Relaxed crystal structures

Mn2SnS4 (Cmmm), relaxed in r2SCAN:
{"group": "Cmmm", "cell": {"a": 7.362, "b": 10.432, "c": 3.666}, "sites": [["Sn", "2a", 0, 0, 0], ["Mn", "4f", 0.25, 0.25, 0.5], ["S", "4i", 0, 0.2441, 0], ["S", "4h", 0.2436, 0, 0.5]]}

NiMnSnS4 (P2/m), relaxed in r2SCAN:
{"group": "P2/m", "cell": {"a": 6.275, "b": 3.601, "c": 6.157, "beta": 109.79}, "sites": [["Sn", "1a", 0, 0, 0], ["Mn", "1e", 0.5, 0.5, 0], ["Ni", "1f", 0, 0.5, 0.5], ["S", "2m", 0.2387, 0, 0.7426], ["S", "2n", 0.2455, 0.5, 0.2569]]}

Ni2SnS4 (Cmmm), relaxed in r2SCAN:
{"group": "Cmmm", "cell": {"a": 6.976, "b": 9.951, "c": 3.546}, "sites": [["Sn", "2a", 0, 0, 0], ["Ni", "4f", 0.25, 0.25, 0.5], ["S", "4i", 0, 0.2511, 0], ["S", "4h", 0.2574, 0, 0.5]]}

NiFeSnS4 (P2/m), relaxed in r2SCAN:
{"group": "P2/m", "cell": {"a": 6.156, "b": 3.591, "c": 6.123, "beta": 110.36}, "sites": [["Sn", "1a", 0, 0, 0], ["Fe", "1e", 0.5, 0.5, 0], ["Ni", "1f", 0, 0.5, 0.5], ["S", "2m", 0.2467, 0, 0.7473], ["S", "2n", 0.2518, 0.5, 0.2595]]}

Ni2ZrSnS6 (R3), relaxed in r2SCAN:
{"group": "R3", "cell": {"a": 6.231, "c": 16.965}, "sites": [["Ni", "3a", 0, 0, 0], ["Ni", "3a", 0, 0, 0.5018], ["Sn", "3a", 0, 0, 0.3049], ["Zr", "3a", 0, 0, 0.8053], ["S", "9b", 0.0381, 0.3442, 0.0752], ["S", "9b", 0.654, 0.9595, 0.5766]]}

Ni2ZrS4 (Cmmm), relaxed in r2SCAN:
{"group": "Cmmm", "cell": {"a": 6.959, "b": 9.907, "c": 3.556}, "sites": [["Zr", "2a", 0, 0, 0], ["Ni", "4f", 0.25, 0.25, 0.5], ["S", "4i", 0, 0.2573, 0], ["S", "4h", 0.2594, 0, 0.5]]}

Ni2SnSeS3 (Amm2), relaxed in r2SCAN:
{"group": "Amm2", "cell": {"a": 3.598, "b": 7.146, "c": 9.948}, "sites": [["Sn", "2a", 0, 0, 0], ["Ni", "4e", 0.5, 0.2593, 0.2498], ["Se", "2a", 0, 0, 0.2615], ["S", "2a", 0, 0, 0.7486], ["S", "4e", 0.5, 0.2509, 0.0001]]}
